Relaxed crystal structures

Ti6HgAlN2 (Fm-3m), relaxed in r2SCAN:
{"group": "Fm-3m", "cell": {"a": 8.27}, "sites": [["Ti", "24d", 0, 0.25, 0.25], ["Al", "4a", 0, 0, 0], ["Hg", "4b", 0.5, 0.5, 0.5], ["N", "8c", 0.25, 0.25, 0.25]]}

Ti6HgTlN2 (Fm-3m), relaxed in r2SCAN:
{"group": "Fm-3m", "cell": {"a": 8.358}, "sites": [["Ti", "24d", 0, 0.25, 0.25], ["Tl", "4a", 0, 0, 0], ["Hg", "4b", 0.5, 0.5, 0.5], ["N", "8c", 0.25, 0.25, 0.25]]}

Ti6InGaN2 (Fm-3m), relaxed in r2SCAN:
{"group": "Fm-3m", "cell": {"a": 8.277}, "sites": [["Ti", "24d", 0, 0.25, 0.25], ["Ga", "4a", 0, 0, 0], ["In", "4b", 0.5, 0.5, 0.5], ["N", "8c", 0.25, 0.25, 0.25]]}
